Relaxed structures: P63/mmc Er(0001) on F-43m CdTe(110)

11 cells of Er(0001) on 4 of CdTe(110), with [5-4-10] along [1-10]; the film is strained by +2.9% and −3.5% in the plane and +0.4% along its normal. The learned potential PET-MAD placed the film on the substrate, for up to three pairs of terminations. DFT then relaxed up to 6 Å on each side of the interface, with the rest of the substrate held and the rest of the film rigid, and the same atoms of each slab alone.

The interface (Cd40Er55Te40), relaxed in r2SCAN+rVV10:
135
Lattice="9.2304 0 0 0 13.0538 0 0 0 50.4" pbc="T T F"
Te 4.613 5.041 7.669
Te 9.228 5.041 7.669
Te 4.613 11.568 7.669
Te 9.228 11.568 7.669
Cd 2.304 3.733 8.476
Cd 6.919 3.733 8.476
Cd 2.304 10.26 8.476
Cd 6.919 10.26 8.476
Cd 4.614 6.459 10.089
Cd 9.229 6.459 10.089
Cd 4.614 12.986 10.089
Cd 9.229 12.986 10.089
Te 2.305 1.579 10.217
Te 6.92 1.579 10.217
Te 2.305 8.106 10.217
Te 6.92 8.106 10.217
Cd 2.308 3.264 12.48
Cd 6.923 3.264 12.48
Te 0 4.895 12.48
Te 4.615 4.895 12.48
Cd 2.308 9.79 12.48
Cd 6.923 9.79 12.48
Te 0 11.422 12.48
Te 4.615 11.422 12.48
Cd 0 0 14.787
Cd 4.615 0 14.787
Te 2.308 1.632 14.787
Te 6.923 1.632 14.787
Cd 0 6.527 14.787
Cd 4.615 6.527 14.787
Te 2.308 8.159 14.787
Te 6.923 8.159 14.787
Cd 2.308 3.264 17.095
Cd 6.923 3.264 17.095
Te 0 4.895 17.095
Te 4.615 4.895 17.095
Cd 2.308 9.79 17.095
Cd 6.923 9.79 17.095
Te 0 11.422 17.095
Te 4.615 11.422 17.095
Cd 0 0 19.403
Cd 4.615 0 19.403
Te 2.308 1.632 19.403
Te 6.923 1.632 19.403
Cd 0 6.527 19.403
Cd 4.615 6.527 19.403
Te 2.308 8.159 19.403
Te 6.923 8.159 19.403
Cd 2.308 3.264 21.71
Cd 6.923 3.264 21.71
Te 0 4.895 21.71
Te 4.615 4.895 21.71
Cd 2.308 9.79 21.71
Cd 6.923 9.79 21.71
Te 0 11.422 21.71
Te 4.615 11.422 21.71
Cd 0 0 24.018
Cd 4.615 0 24.018
Te 2.308 1.632 24.018
Te 6.923 1.632 24.018
Cd 0 6.527 24.018
Cd 4.615 6.527 24.018
Te 2.308 8.159 24.018
Te 6.923 8.159 24.018
Te 0.075 4.793 26.208
Cd 6.839 9.98 26.223
Cd 2.455 3.26 26.319
Cd 6.894 3.319 26.252
Te 0.034 11.411 26.286
Te 4.414 11.394 26.257
Te 4.668 5.042 26.415
Cd 2.212 9.573 26.453
Cd 6.029 6.029 28.836
Te 2.069 7.849 28.845
Te 2.434 1.973 28.924
Cd 3.658 11.939 28.942
Cd 0.384 12.456 28.918
Te 6.998 2.369 28.994
Cd 9.201 5.39 28.951
Te 6.739 9.732 29.146
Er 4.707 2.156 30.991
Er 3.717 5.822 31.065
Er 3.08 9.498 31.152
Er 8.959 10.471 31.217
Er 1.278 3.468 31.324
Er 7.237 4.577 31.281
Er 8.13 0.937 31.377
Er 0.523 6.984 31.437
Er 6.366 7.913 31.396
Er 5.664 11.652 31.364
Er 2.222 12.894 31.381
Er 5.121 4.239 33.863
Er 4.255 7.769 33.937
Er 5.946 0.701 33.978
Er 2.621 1.874 34.035
Er 8.49 3.034 34.04
Er 0.989 9.017 33.989
Er 1.811 5.396 34.069
Er 7.676 6.574 34.128
Er 6.853 10.117 34.058
Er 3.505 11.343 34.076
Er 0.105 12.495 34.077
Er 8.022 1.019 36.787
Er 4.666 2.205 36.787
Er 1.309 3.392 36.787
Er 7.183 4.579 36.787
Er 3.827 5.766 36.787
Er 0.47 6.952 36.787
Er 6.344 8.139 36.787
Er 2.987 9.326 36.787
Er 8.861 10.512 36.787
Er 5.505 11.699 36.787
Er 2.148 12.886 36.787
Er 5.991 0.631 39.687
Er 2.634 1.818 39.687
Er 8.508 3.004 39.687
Er 5.152 4.191 39.687
Er 1.795 5.378 39.687
Er 7.669 6.564 39.687
Er 4.312 7.751 39.687
Er 0.956 8.938 39.687
Er 6.83 10.125 39.687
Er 3.473 11.311 39.687
Er 0.117 12.498 39.687
Er 8.03 1.006 42.46
Er 4.673 2.192 42.46
Er 1.317 3.379 42.46
Er 7.19 4.566 42.46
Er 3.834 5.752 42.46
Er 0.477 6.939 42.46
Er 6.351 8.126 42.46
Er 2.995 9.312 42.46
Er 8.869 10.499 42.46
Er 5.512 11.686 42.46
Er 2.156 12.873 42.46

The strained slab of P63/mmc Er(0001) alone (Er55), relaxed in r2SCAN+rVV10:
55
Lattice="9.2304 0 0 0 13.0538 0 0 0 25.6" pbc="T T F"
Er 8.058 1.032 7.324
Er 4.701 2.217 7.321
Er 1.346 3.404 7.327
Er 7.219 4.591 7.325
Er 3.862 5.778 7.318
Er 0.506 6.965 7.325
Er 6.38 8.151 7.324
Er 3.023 9.338 7.323
Er 8.897 10.525 7.324
Er 5.541 11.711 7.323
Er 2.184 12.899 7.322
Er 5.997 0.664 10.034
Er 2.641 1.85 10.035
Er 8.515 3.038 10.036
Er 5.158 4.224 10.033
Er 1.802 5.411 10.035
Er 7.676 6.598 10.036
Er 4.319 7.784 10.034
Er 0.963 8.972 10.036
Er 6.836 10.157 10.035
Er 3.48 11.344 10.035
Er 0.123 12.532 10.034
Er 8.034 1.049 12.814
Er 4.678 2.236 12.814
Er 1.321 3.422 12.814
Er 7.195 4.609 12.814
Er 3.839 5.796 12.814
Er 0.482 6.982 12.814
Er 6.356 8.169 12.814
Er 3 9.356 12.814
Er 8.874 10.543 12.814
Er 5.517 11.729 12.814
Er 2.16 12.916 12.814
Er 6.003 0.661 15.715
Er 2.647 1.848 15.715
Er 8.52 3.034 15.715
Er 5.164 4.221 15.715
Er 1.807 5.408 15.715
Er 7.681 6.595 15.715
Er 4.325 7.781 15.715
Er 0.968 8.968 15.715
Er 6.842 10.155 15.715
Er 3.486 11.341 15.715
Er 0.129 12.528 15.715
Er 8.042 1.036 18.488
Er 4.685 2.222 18.488
Er 1.329 3.409 18.488
Er 7.203 4.596 18.488
Er 3.846 5.782 18.488
Er 0.49 6.969 18.488
Er 6.364 8.156 18.488
Er 3.007 9.343 18.488
Er 8.881 10.529 18.488
Er 5.524 11.716 18.488
Er 2.168 12.903 18.488
